Relaxed structures from a DFT study of these cases:
- tetrakis(dimethylamido)hafnium adsorbed on a full inhibitor layer of butylphosphonic acid (bound by BuPO3H2 → PC4H10O3* + ½ H2; 5.4 per nm²) on bare Cu(111)
- the reaction [C4H9O3P]H* + Hf(NMe2)4 → [C4H9O3P]Hf(NMe2)3* + HNMe2 (Hf(NMe2)4 = tetrakis(dimethylamido)hafnium) at a full inhibitor layer of butylphosphonic acid (bound by BuPO3H2 → PC4H10O3* + ½ H2; 5.4 per nm²) on bare Cu(111)
- the reaction Hf(NMe2)4 → C8H23HfN4* + H* (by C-H scission; Hf(NMe2)4 = tetrakis(dimethylamido)hafnium) at a full inhibitor layer of butylphosphonic acid (bound by BuPO3H2 → PC4H10O3* + ½ H2; 5.4 per nm²) on bare Cu(111)
- the reaction Hf(NMe2)4 → Hf(NMe2)3* + NMe2* (Hf(NMe2)4 = tetrakis(dimethylamido)hafnium) at a full inhibitor layer of butylphosphonic acid (bound by BuPO3H2 → PC4H10O3* + ½ H2; 5.4 per nm²) on bare Cu(111)
- tetrakis(dimethylamido)hafnium adsorbed on a full inhibitor layer of butylphosphonic acid (bound by BuPO3H2 → PC4H10O3* + ½ H2; 5.4 per nm²), less one molecule per cell, on bare Cu(111)
- the reaction [C4H9O3P]H* + Hf(NMe2)4 → [C4H9O3P]Hf(NMe2)3* + HNMe2 (Hf(NMe2)4 = tetrakis(dimethylamido)hafnium) at a full inhibitor layer of butylphosphonic acid (bound by BuPO3H2 → PC4H10O3* + ½ H2; 5.4 per nm²), less one molecule per cell, on bare Cu(111)
- the reaction Hf(NMe2)4 → C8H23HfN4* + H* (by C-H scission; Hf(NMe2)4 = tetrakis(dimethylamido)hafnium) at a full inhibitor layer of butylphosphonic acid (bound by BuPO3H2 → PC4H10O3* + ½ H2; 5.4 per nm²), less one molecule per cell, on bare Cu(111)
- the reaction Hf(NMe2)4 → Hf(NMe2)3* + NMe2* (Hf(NMe2)4 = tetrakis(dimethylamido)hafnium) at a full inhibitor layer of butylphosphonic acid (bound by BuPO3H2 → PC4H10O3* + ½ H2; 5.4 per nm²), less one molecule per cell, on bare Cu(111)

They can include metastable forms and reference structures, such as a clean host or a free molecule. Learned potentials proposed many of the starting structures, and made any amorphous part.

A slab (C40Cu108H104HfN4O24P8), relaxed in r2SCAN+rVV10 with the first 54 atoms held:
289
Lattice="13.0813 0 0 -6.5407 11.3288 0 0 0 35" pbc="T T F"
Cu 2.907 0 6
Cu 7.267 0 6
Cu 11.628 0 6
Cu 0.727 1.259 6
Cu 5.087 1.259 6
Cu 9.448 1.259 6
Cu -1.454 2.518 6
Cu 2.907 2.518 6
Cu 7.267 2.518 6
Cu 0.727 3.776 6
Cu 5.087 3.776 6
Cu 9.448 3.776 6
Cu -1.454 5.035 6
Cu 2.907 5.035 6
Cu 7.267 5.035 6
Cu -3.634 6.294 6
Cu 0.727 6.294 6
Cu 5.087 6.294 6
Cu -1.454 7.553 6
Cu 2.907 7.553 6
Cu 7.267 7.553 6
Cu -3.634 8.811 6
Cu 0.727 8.811 6
Cu 5.087 8.811 6
Cu -5.814 10.07 6
Cu -1.453 10.07 6
Cu 2.907 10.07 6
Cu 1.454 0 8.056
Cu 5.814 0 8.056
Cu 10.174 0 8.056
Cu -0.727 1.259 8.056
Cu 3.634 1.259 8.056
Cu 7.994 1.259 8.056
Cu 1.454 2.518 8.056
Cu 5.814 2.518 8.056
Cu 10.174 2.518 8.056
Cu -0.727 3.776 8.056
Cu 3.634 3.776 8.056
Cu 7.994 3.776 8.056
Cu -2.907 5.035 8.056
Cu 1.454 5.035 8.056
Cu 5.814 5.035 8.056
Cu -0.727 6.294 8.056
Cu 3.634 6.294 8.056
Cu 7.994 6.294 8.056
Cu -2.907 7.553 8.056
Cu 1.454 7.553 8.056
Cu 5.814 7.553 8.056
Cu -5.087 8.811 8.056
Cu -0.727 8.811 8.056
Cu 3.634 8.811 8.056
Cu -2.907 10.07 8.056
Cu 1.454 10.07 8.056
Cu 5.814 10.07 8.056
Cu 4.349 0.008 10.14
Cu 2.191 1.237 10.09
Cu 10.876 1.24 10.088
Cu -0.019 2.497 10.075
Cu 4.364 2.494 10.084
Cu 8.726 2.51 10.139
Cu 2.167 3.759 10.09
Cu 6.548 3.769 10.122
Cu -0.004 5 10.122
Cu 4.351 5.032 10.09
Cu 8.717 5.006 10.086
Cu -2.18 6.255 10.087
Cu 6.524 6.285 10.112
Cu -0.002 7.521 10.074
Cu 8.711 7.564 10.088
Cu -2.206 8.813 10.087
Cu 2.167 8.764 10.086
Cu 4.361 10.036 10.082
Cu -0.008 10.07 10.072
Cu 2.163 11.317 10.073
Cu 6.527 11.286 10.075
Cu 6.532 1.261 10.151
Cu 10.903 3.759 10.157
Cu 2.164 6.276 10.162
Cu 4.331 7.521 10.16
Cu 6.516 8.801 10.157
Cu -4.387 10.057 10.172
Cu 0.733 1.193 12.009
Cu -3.603 6.311 12.024
Cu -1.468 7.539 12.033
Cu 0.692 8.796 12.04
Cu 2.887 10.011 12.016
Cu 9.426 1.184 12.131
Cu 11.625 2.442 12.136
Cu 2.898 2.46 12.077
Cu 0.727 3.658 12.126
Cu 5.105 3.765 12.054
Cu 2.886 5.018 12.119
Cu 7.285 5.026 12.127
Cu 7.269 7.574 12.112
Cu -1.447 10.068 12.083
Cu 0.737 11.303 12.132
Cu 5.04 11.265 12.058
Cu 2.904 0 12.183
Cu 5.13 1.237 12.237
Cu 7.283 2.543 12.174
Cu 9.507 3.742 12.204
Cu -1.455 5.01 12.207
Cu 0.696 6.235 12.167
Cu 5.09 6.245 12.182
Cu -3.607 8.809 12.206
Cu 5.036 8.767 12.181
Cu 2.826 7.513 12.288
Cu 7.226 10.05 12.263
O 3.635 3.548 13.66
O 8.267 6.106 13.693
O 11.749 0.901 13.811
O -0.347 5.62 13.921
O 0.161 9.187 13.893
O 2.74 0.058 14.138
O 8.663 0.439 14.069
O 7.673 2.757 14.09
O 4.492 8.579 14.085
O 0.661 3.317 14.156
O 5.241 6.158 14.22
O -3.203 8.926 14.223
O 5.119 1.628 14.312
O 10.021 4.391 14.251
O 1.948 7.451 14.336
O 6.773 10.307 14.309
P 4.402 2.874 14.82
P 9.209 5.572 14.793
P 12.555 0.17 14.894
P 8.344 1.686 14.924
P 0.329 4.627 14.876
H 5.372 4.831 14.925
P 5.142 7.508 14.941
H -3.021 7.622 14.851
P 1.09 8.575 14.933
H 6.731 8.924 14.94
H 2.138 10.475 14.93
H 4.986 0.247 14.986
H 0.589 2.027 14.976
H 9.916 3.114 15.023
H 1.832 6.175 14.968
P -3.226 10.267 14.975
O -2.894 6.691 15.268
O 6.586 8.001 15.345
O 5.396 3.931 15.403
O 1.639 5.271 15.441
O -1.768 10.682 15.412
O 9.669 2.27 15.538
O 2.022 9.682 15.544
O 0.442 1.21 15.559
H 2.585 1.778 15.851
H 4.247 10.278 15.874
H -1.412 3.514 15.986
H 7.552 4.368 15.969
H -0.559 7.246 15.972
H 6.693 0.438 16.075
C 3.317 2.511 16.19
C 8.24 5.171 16.238
H 3.367 6.689 16.227
C -0.689 4.265 16.309
C 0.098 8.046 16.324
H -4.997 9.478 16.32
C 4.952 11.021 16.251
C 7.377 1.233 16.371
H 2.791 3.451 16.38
H 7.638 6.073 16.396
H 10.922 0.601 16.464
H -1.255 5.172 16.539
C 4.262 7.255 16.484
H -0.547 8.913 16.507
C -4.085 10.03 16.532
H 6.768 2.115 16.592
H 3.923 8.235 16.831
H -4.388 11.024 16.875
H 5.437 5.581 17.193
H -2.915 8.348 17.243
H 4.507 1.066 17.278
H 0.668 2.89 17.278
H 9.616 3.93 17.347
H 6.124 9.562 17.342
H 1.445 6.768 17.429
H 2.237 11.266 17.381
C 4.023 2.031 17.46
C 0.053 3.752 17.545
C 9.029 4.838 17.502
C 5.654 10.534 17.52
C 8.15 0.8 17.616
C 5.026 6.517 17.582
C 0.839 7.661 17.601
C -3.295 9.303 17.622
H 4.816 2.735 17.737
H 9.738 5.645 17.723
H 6.458 11.227 17.794
H 8.819 1.603 17.943
H 0.732 4.524 17.924
H 5.879 7.12 17.917
H 1.531 8.464 17.884
H -2.42 9.898 17.907
H 11.443 2.615 18.207
H 2.191 1.286 18.301
H 7.333 3.901 18.429
H 3.249 5.637 18.397
H -0.853 6.638 18.445
H 3.828 9.797 18.385
H -0.057 11.005 18.37
H 8.054 8.43 18.54
C 3.045 1.894 18.622
C -0.934 3.341 18.632
C 7.19 0.431 18.742
C 8.097 4.645 18.691
C -0.128 7.404 18.75
C 4.681 10.416 18.688
C 4.117 6.198 18.765
C -4.174 9.049 18.844
H 10.807 0.077 18.911
H 2.633 2.881 18.865
H -1.535 4.211 18.917
H 7.556 5.579 18.871
H -0.711 8.312 18.934
H 6.585 1.307 19.001
H 3.72 7.132 19.182
H -4.599 10.001 19.183
H 5.116 4.413 19.48
H 4.1 0.296 19.64
H 0.271 1.833 19.623
H -3.031 7.408 19.686
H 5.704 8.822 19.742
H 9.301 3.244 19.833
H 1.908 10.32 19.765
C 3.675 1.279 19.862
C -0.275 2.748 19.868
C 4.812 5.394 19.855
H 1.135 6.047 19.881
C 5.32 9.827 19.937
C 8.815 4.215 19.962
C 0.571 6.973 20.03
C -3.436 8.377 19.992
C 1.349 11.232 19.987
H 4.481 1.909 20.246
H 9.589 4.936 20.24
H 5.711 5.901 20.212
H 0.437 3.449 20.313
H -2.598 8.99 20.336
H 6.159 10.44 20.278
H 8.599 0.637 20.382
H 1.28 7.737 20.362
H -1.016 2.499 20.631
H 2.942 1.155 20.662
H 4.165 5.239 20.721
H 8.121 4.136 20.801
H -0.139 6.802 20.842
H -4.096 8.209 20.846
H 4.603 9.756 20.758
H 0.633 11.002 20.779
H 2.459 4.015 21.438
H 6.74 7.454 21.498
H 6.028 3.217 21.787
H 2.528 6.48 22.179
H 5.821 1.543 22.319
H 5.171 7.485 22.305
H 7.427 2.296 22.363
H 8.526 6.044 22.37
C 6.355 2.481 22.535
H 3.233 2.832 22.505
C 2.674 3.77 22.491
C 6.247 7.402 22.481
H 1.704 3.594 22.981
H 6.567 8.293 23.045
N 3.424 4.813 23.147
C 2.705 6.07 23.185
N 6.571 6.177 23.175
C 8.004 6.032 23.338
H 1.725 5.966 23.675
H 8.246 5.084 23.83
H 3.267 6.824 23.752
N 6.09 2.956 23.879
H 8.431 6.844 23.947
Hf 5.279 4.812 23.986
H 6.015 1.043 24.773
H 7.601 1.825 24.832
C 6.518 2.015 24.886
H 6.292 2.4 25.882
N 5.08 5.244 25.962
H 3.184 4.35 26.102
H 6.906 6.258 26.167
C 3.905 4.882 26.728
C 6.036 5.976 26.764
H 3.4 5.768 27.143
H 5.599 6.9 27.174
H 4.16 4.229 27.576
H 6.389 5.379 27.618

A slab (C40Cu108H104HfN4O24P8), relaxed in r2SCAN+rVV10 with the first 54 atoms held:
289
Lattice="13.0813 0 0 -6.5407 11.3288 0 0 0 35" pbc="T T F"
Cu 2.907 0 6
Cu 7.267 0 6
Cu 11.628 0 6
Cu 0.727 1.259 6
Cu 5.087 1.259 6
Cu 9.448 1.259 6
Cu -1.454 2.518 6
Cu 2.907 2.518 6
Cu 7.267 2.518 6
Cu 0.727 3.776 6
Cu 5.087 3.776 6
Cu 9.448 3.776 6
Cu -1.454 5.035 6
Cu 2.907 5.035 6
Cu 7.267 5.035 6
Cu -3.634 6.294 6
Cu 0.727 6.294 6
Cu 5.087 6.294 6
Cu -1.454 7.553 6
Cu 2.907 7.553 6
Cu 7.267 7.553 6
Cu -3.634 8.811 6
Cu 0.727 8.811 6
Cu 5.087 8.811 6
Cu -5.814 10.07 6
Cu -1.453 10.07 6
Cu 2.907 10.07 6
Cu 1.454 0 8.055
Cu 5.814 0 8.055
Cu 10.174 0 8.055
Cu -0.727 1.259 8.055
Cu 3.634 1.259 8.055
Cu 7.994 1.259 8.055
Cu 1.454 2.518 8.055
Cu 5.814 2.518 8.055
Cu 10.174 2.518 8.055
Cu -0.727 3.776 8.055
Cu 3.634 3.776 8.055
Cu 7.994 3.776 8.055
Cu -2.907 5.035 8.055
Cu 1.454 5.035 8.055
Cu 5.814 5.035 8.055
Cu -0.727 6.294 8.055
Cu 3.634 6.294 8.055
Cu 7.994 6.294 8.055
Cu -2.907 7.553 8.055
Cu 1.454 7.553 8.055
Cu 5.814 7.553 8.055
Cu -5.087 8.811 8.055
Cu -0.727 8.811 8.055
Cu 3.634 8.811 8.055
Cu -2.907 10.07 8.055
Cu 1.454 10.07 8.055
Cu 5.814 10.07 8.055
Cu 8.695 0.003 10.091
Cu 2.18 1.225 10.082
Cu 10.894 1.261 10.075
Cu -0.017 2.507 10.073
Cu 4.348 2.475 10.075
Cu 8.71 2.525 10.143
Cu 2.156 3.759 10.087
Cu 6.552 3.754 10.091
Cu 0.005 5.03 10.139
Cu 4.342 5.015 10.074
Cu 8.725 5.012 10.084
Cu -2.172 6.288 10.121
Cu 6.528 6.277 10.09
Cu -0.003 7.526 10.088
Cu 4.358 7.52 10.121
Cu 8.711 7.55 10.089
Cu -2.195 8.803 10.111
Cu 2.18 8.776 10.09
Cu 4.358 10.04 10.076
Cu -0.008 10.082 10.091
Cu 6.527 11.283 10.088
Cu 6.515 1.245 10.176
Cu 10.893 3.779 10.151
Cu 2.182 6.278 10.158
Cu 6.526 8.794 10.164
Cu -4.389 10.039 10.159
Cu -2.204 11.319 10.158
Cu 0.706 1.201 12.018
Cu 5.092 3.71 12.008
Cu 0.757 8.83 12.029
Cu 2.893 10.059 12.038
Cu 5.054 11.317 12.043
Cu 9.455 1.26 12.088
Cu -1.441 2.495 12.137
Cu 2.859 2.454 12.055
Cu 0.707 3.706 12.126
Cu 2.904 4.962 12.136
Cu 7.257 4.976 12.076
Cu 5.087 6.176 12.121
Cu -3.617 6.282 12.051
Cu -1.436 7.543 12.128
Cu 7.246 7.535 12.121
Cu -1.452 10.091 12.113
Cu 7.264 2.516 12.187
Cu 9.489 3.755 12.237
Cu -1.438 5.063 12.17
Cu 0.787 6.263 12.209
Cu 2.906 7.53 12.2
Cu -3.631 8.761 12.176
Cu 5.059 8.754 12.167
Cu -3.685 11.284 12.18
Cu 0.754 11.327 12.216
Cu 5.044 1.237 12.264
Cu 7.187 10.031 12.292
O 7.982 6.066 13.66
O -0.465 8.62 13.697
O 3.018 3.412 13.807
O 11.024 0.336 13.893
O 3.992 8.128 13.914
O 7.086 2.575 14.139
O -0.079 2.942 14.052
O -1.068 5.262 14.088
O 5.001 5.822 14.145
O -4.245 11.076 14.079
O 7.674 0.112 14.241
O -3.469 8.664 14.208
O 4.577 1.484 14.305
O 9.465 4.143 14.307
O 1.279 6.896 14.26
O 6.291 9.95 14.339
P 8.752 5.39 14.817
P 0.47 8.08 14.8
H 4.533 0.106 14.945
H -0.071 1.645 14.916
P 3.821 2.678 14.889
P -0.397 4.185 14.915
P 4.664 7.131 14.867
H -3.35 7.344 14.917
P -3.589 10.009 14.938
H 1.319 10.129 14.867
P 5.424 11.069 14.933
P 7.656 1.458 14.985
H 9.328 2.763 14.991
H 4.941 4.529 14.971
H 1.172 5.615 15.024
H 6.168 8.677 14.968
O 1.448 9.197 15.279
O 9.115 1.872 15.421
O -3.336 6.446 15.402
O 5.971 7.773 15.439
O -2.156 10.516 15.358
O -0.189 0.857 15.534
O 0.928 4.766 15.532
O 4.794 3.714 15.554
H 2.055 1.453 15.86
H 6.955 4.278 15.877
H 11.034 2.927 16.043
H 2.927 6.005 15.975
H -1.192 6.874 15.962
H 3.782 9.742 15.979
C 2.754 2.201 16.241
C 7.677 5.03 16.194
C -0.504 7.673 16.241
H 7.745 9.111 16.215
H 5.876 0.698 16.326
C 3.646 6.759 16.297
C 4.441 10.54 16.331
H 2.176 3.107 16.447
C -1.366 3.718 16.354
H 7.136 5.965 16.365
H -1.105 8.574 16.404
H 10.338 0.078 16.517
C 6.797 1.234 16.544
H 3.077 7.662 16.536
C -4.483 9.74 16.471
H -1.977 4.596 16.584
H -4.889 10.709 16.777
H 6.509 2.228 16.897
H 5.013 5.38 17.239
H 1.456 10.883 17.215
H 3.945 0.765 17.342
H 8.869 3.622 17.334
H 0.88 6.429 17.34
H -3.268 8.142 17.282
H 0.051 2.426 17.351
H 5.799 9.264 17.425
C 3.445 1.722 17.519
C 8.401 4.602 17.474
C 4.407 6.244 17.518
C 0.276 7.324 17.507
C 7.575 0.479 17.624
C -0.602 3.265 17.598
C -3.703 9.091 17.613
C 5.183 10.148 17.607
H 9.208 5.31 17.7
H 4.225 2.434 17.811
H 0.97 8.137 17.755
H 5.099 7.013 17.881
H -2.868 9.735 17.912
H 5.864 10.956 17.902
H 8.421 1.086 17.967
H 0.039 4.075 17.963
H 2.704 5.146 18.231
H 1.64 0.901 18.349
H 10.837 2.066 18.282
H 6.599 3.898 18.409
H -1.408 6.328 18.394
H 3.48 9.115 18.41
H -0.699 10.84 18.427
H 7.647 8.176 18.488
C 3.456 5.835 18.637
C 2.454 1.564 18.666
C -1.578 2.838 18.69
C 7.443 4.554 18.656
C -0.666 7.085 18.682
C 4.209 9.864 18.745
C 6.666 0.132 18.8
H 7.011 5.55 18.8
C -4.614 8.83 18.81
H 1.985 2.532 18.875
H 10.859 3.687 18.945
H -1.231 8.002 18.877
H 2.904 6.717 18.983
H 3.632 10.771 18.953
H -5.083 9.773 19.117
H 6.203 1.049 19.185
H 4.596 4.212 19.515
H 1.311 9.814 19.561
H 3.609 0.075 19.743
H -0.297 1.428 19.73
H -3.475 7.228 19.727
C 4.174 5.178 19.807
H 0.598 5.71 19.787
H 5.44 8.451 19.843
C 3.098 1.023 19.933
C -0.897 2.315 19.946
H 8.457 3.059 19.864
C 8.091 4.087 19.949
C 0.052 6.644 19.948
C 0.842 10.731 19.927
C -3.896 8.201 19.994
C 4.892 9.382 20.017
H 8.943 4.72 20.213
H 5 5.8 20.158
H 3.838 1.726 20.324
H 0.778 7.395 20.271
H -3.072 8.833 20.339
H 8.17 0.023 20.363
H -0.23 3.068 20.374
H 5.608 10.122 20.385
H 2.358 0.852 20.718
H 11.453 2.046 20.712
H 3.51 5.005 20.655
H 0.152 10.458 20.728
H 7.382 4.126 20.778
H -0.648 6.483 20.772
H -4.575 8.053 20.837
H 4.165 9.197 20.812
H 1.67 4.048 21.366
H 6.737 6.583 21.617
H 6.02 2.611 21.701
H 5.411 0.96 21.87
H 2.274 6.389 22.231
H 2.217 2.665 22.329
H 5.121 6.912 22.256
C 5.906 1.783 22.407
C 1.866 3.696 22.392
C 6.137 6.632 22.541
H 6.915 1.432 22.677
H 8.174 4.919 22.818
H 0.898 3.7 22.918
N 2.841 4.517 23.065
C 2.403 5.892 23.206
H 6.554 7.449 23.15
N 6.146 5.376 23.251
N 5.141 2.192 23.567
C 7.486 5.006 23.671
H 1.446 5.963 23.744
H 3.136 6.48 23.776
Hf 4.653 4.142 23.901
H 4.353 0.276 23.99
H 7.481 4.034 24.181
H 7.916 5.743 24.366
C 4.924 1.084 24.473
H 5.874 0.646 24.817
H 4.369 1.409 25.356
H 2.409 3.711 25.875
N 4.407 4.36 25.911
H 6.337 5.086 26.314
C 3.166 4.048 26.588
C 5.409 4.842 26.836
H 2.76 4.924 27.118
H 3.3 3.253 27.337
H 5.076 5.751 27.359
H 5.644 4.093 27.607

A slab (C36Cu108H94HfN4O21P7), relaxed in r2SCAN+rVV10 with the first 54 atoms held:
271
Lattice="13.0813 0 0 -6.5407 11.3288 0 0 0 35" pbc="T T F"
Cu 2.907 0 6
Cu 7.267 0 6
Cu 11.628 0 6
Cu 0.727 1.259 6
Cu 5.087 1.259 6
Cu 9.448 1.259 6
Cu -1.454 2.518 6
Cu 2.907 2.518 6
Cu 7.267 2.518 6
Cu 0.727 3.776 6
Cu 5.087 3.776 6
Cu 9.448 3.776 6
Cu -1.454 5.035 6
Cu 2.907 5.035 6
Cu 7.267 5.035 6
Cu -3.634 6.294 6
Cu 0.727 6.294 6
Cu 5.087 6.294 6
Cu -1.454 7.553 6
Cu 2.907 7.553 6
Cu 7.267 7.553 6
Cu -3.634 8.811 6
Cu 0.727 8.811 6
Cu 5.087 8.811 6
Cu -5.814 10.07 6
Cu -1.453 10.07 6
Cu 2.907 10.07 6
Cu 1.454 0 8.055
Cu 5.814 0 8.055
Cu 10.174 0 8.055
Cu -0.727 1.259 8.055
Cu 3.634 1.259 8.055
Cu 7.994 1.259 8.055
Cu 1.454 2.518 8.055
Cu 5.814 2.518 8.055
Cu 10.174 2.518 8.055
Cu -0.727 3.776 8.055
Cu 3.634 3.776 8.055
Cu 7.994 3.776 8.055
Cu -2.907 5.035 8.055
Cu 1.454 5.035 8.055
Cu 5.814 5.035 8.055
Cu -0.727 6.294 8.055
Cu 3.634 6.294 8.055
Cu 7.994 6.294 8.055
Cu -2.907 7.553 8.055
Cu 1.454 7.553 8.055
Cu 5.814 7.553 8.055
Cu -5.087 8.811 8.055
Cu -0.727 8.811 8.055
Cu 3.634 8.811 8.055
Cu -2.907 10.07 8.055
Cu 1.454 10.07 8.055
Cu 5.814 10.07 8.055
Cu 4.346 0.005 10.085
Cu 2.184 1.243 10.145
Cu 6.538 1.235 10.095
Cu 10.905 1.229 10.096
Cu 0.003 2.515 10.094
Cu 4.337 2.512 10.081
Cu 8.729 2.484 10.121
Cu 2.16 3.754 10.142
Cu 6.542 3.763 10.093
Cu 10.892 3.759 10.099
Cu 0.01 5.029 10.116
Cu 4.346 5.029 10.112
Cu 8.717 4.99 10.091
Cu -2.192 6.287 10.112
Cu 2.152 6.291 10.107
Cu 6.52 6.262 10.099
Cu -0.028 7.532 10.11
Cu 4.37 7.53 10.124
Cu 8.705 7.523 10.067
Cu -2.187 8.799 10.077
Cu 2.191 8.813 10.099
Cu 6.512 8.814 10.131
Cu -4.376 10.053 10.116
Cu -0.015 10.068 10.092
Cu 4.36 10.06 10.144
Cu 2.162 11.307 10.108
Cu 6.546 11.305 10.103
Cu 5.067 1.249 12.075
Cu 9.46 1.208 12.126
Cu 0.766 1.257 12.099
Cu 7.296 2.493 12.095
Cu 11.625 2.509 12.079
Cu 5.075 3.78 12.07
Cu -1.475 5.023 12.09
Cu 2.884 5.046 12.112
Cu 7.263 4.996 12.124
Cu 9.431 6.242 12.077
Cu 7.239 7.533 12.056
Cu 2.882 7.551 12.1
Cu -3.667 8.735 12.064
Cu 0.721 8.82 12.069
Cu -1.46 10.073 12.06
Cu 5.127 11.304 12.132
Cu 2.896 2.522 12.21
Cu 9.479 3.681 12.181
Cu 0.696 3.775 12.187
Cu 5.076 6.245 12.201
Cu 0.711 6.35 12.184
Cu -1.474 7.557 12.166
Cu 5.066 8.784 12.208
Cu 2.89 10.038 12.166
Cu 7.297 10 12.209
Cu -3.634 11.294 12.16
Cu 0.683 11.303 12.167
O 5.647 2.438 13.712
O -0.408 0.956 13.774
O 8.27 5.852 13.808
O 9.672 0.034 13.882
O -2.509 10.534 13.894
O -2.437 8.002 14.013
O 0.132 3.943 14.112
O 4.48 8.608 14.149
O 5.231 6.174 14.245
O 0.447 6.506 14.158
O 0.633 11.22 14.238
O 9.354 3.597 14.257
O -5.721 10.14 14.291
O 3.228 2.554 14.425
H -2.541 6.625 14.708
H 2.582 4.043 14.776
P 9.068 4.997 14.799
P 0.715 5.164 14.813
P -2.227 9.32 14.781
P 0.316 0.143 14.854
P 8.531 0.153 14.898
P 4.692 2.66 14.894
O 2.302 4.991 14.87
H -0.199 10.118 14.857
H 2.106 1.515 14.976
H 8.884 2.338 15.016
H 5.043 4.889 14.966
P 5.119 7.513 14.987
H 6.875 8.797 14.977
O -2.649 5.708 15.118
O -0.764 9.408 15.324
O 1.474 0.964 15.519
O 6.551 7.978 15.467
O 8.571 1.56 15.589
O 4.968 4.046 15.551
H 4.902 0.519 15.832
H 1.98 9.332 15.841
H 5.049 10.42 15.841
H -4.246 8.92 15.903
C 5.03 1.528 16.229
H 7.312 4.247 16.164
H 3.317 6.631 16.181
C -3.269 9.276 16.235
C 5.755 11.162 16.226
C 2.179 10.327 16.256
H 11.731 0.754 16.411
C 8.217 4.831 16.36
H 6.094 1.646 16.46
C 0.186 5.231 16.528
H -0.843 5.596 16.529
C 4.18 7.23 16.489
H -3.412 10.307 16.578
H 3.227 10.35 16.557
H -0.36 3.167 16.743
H 7.893 5.827 16.679
H 3.8 8.196 16.829
H 9.656 3.325 16.953
H 0.808 5.992 17.014
H -2.57 7.372 16.989
H 3.11 1.581 17.219
H 1.3 3.495 17.194
H 5.432 5.632 17.246
H 0.239 10.626 17.166
C 0.279 3.894 17.256
H 7.088 9.811 17.255
C 9.094 4.144 17.413
C -2.728 8.391 17.358
C 4.162 1.754 17.469
C 1.288 10.604 17.469
C 6.454 10.67 17.493
C 4.939 6.533 17.619
H -1.746 8.755 17.679
H 4.241 2.799 17.793
H 9.841 4.854 17.782
H 0.577 0.128 17.868
H 8.065 0.266 17.875
H 5.73 7.193 17.992
H 1.28 8.558 18.131
H 7.488 2.944 18.166
H 8.423 7.984 18.196
H 4.846 9.443 18.208
H -1.955 11.128 18.252
H 3.214 5.497 18.359
C -3.686 8.356 18.541
C 4.571 0.834 18.613
C 8.289 3.574 18.573
C 1.471 9.551 18.557
C 5.468 10.263 18.581
C -0.134 4.006 18.72
H -1.135 4.45 18.775
C 4.006 6.143 18.759
H 4.782 11.096 18.783
H 5.603 1.06 18.906
H -0.813 1.961 18.936
H -3.86 9.38 18.894
H 2.518 9.55 18.886
H 9.662 1.952 18.969
H 7.794 4.388 19.118
H 3.505 7.039 19.146
H 0.537 4.703 19.236
H 0.867 2.214 19.417
C -0.131 2.659 19.429
H -3.056 6.455 19.367
C 9.155 2.753 19.517
H 5.207 4.508 19.516
H -0.492 9.687 19.47
H 2.632 0.636 19.553
C -3.181 7.493 19.687
H 6.84 8.996 19.679
C 3.648 0.941 19.817
C 0.558 9.784 19.753
C 4.736 5.424 19.884
C 6.16 9.831 19.866
H 9.926 3.367 19.991
H -2.211 7.844 20.051
H 3.6 1.969 20.188
H 0.693 10.792 20.155
H 8.567 2.289 20.312
H 5.526 6.054 20.304
H 6.749 10.65 20.289
H -0.448 2.747 20.471
H -3.874 7.499 20.531
H 3.984 0.306 20.64
H 0.756 9.073 20.558
H 5.441 9.513 20.623
H 4.061 5.15 20.697
H 6.101 2.417 20.841
H 10.619 0.18 20.909
H -2.44 5.393 21.432
H 8.943 0.097 21.472
H 6.913 3.853 21.474
C 9.983 0.077 21.8
C 6.353 2.962 21.765
H 5.4 3.29 22.211
H -1.584 4.067 22.232
H 3.644 10.411 22.23
H 6.114 0.331 22.258
H 8.32 5.993 22.311
C -2.276 4.896 22.399
H 12.328 1.238 22.463
N 7.121 2.145 22.676
N 10.231 1.129 22.756
N 9.571 4.411 22.97
C 6.381 0.978 23.108
H -1.78 5.624 23.059
C 8.62 5.471 23.233
C 11.586 1.096 23.264
Hf 8.96 2.543 23.464
H 5.444 1.248 23.62
H 7.702 5.069 23.685
H 11.815 0.138 23.755
H 6.972 0.375 23.804
H 9.02 6.226 23.926
H 11.744 1.887 24.006
H 9.022 0.229 25.386
N 8.945 2.326 25.499
H 8.921 4.368 25.985
C 8.94 1.024 26.133
C 8.892 3.392 26.475
H 8.018 0.849 26.71
H 9.785 0.908 26.829
H 7.974 3.349 27.082
H 9.743 3.348 27.172
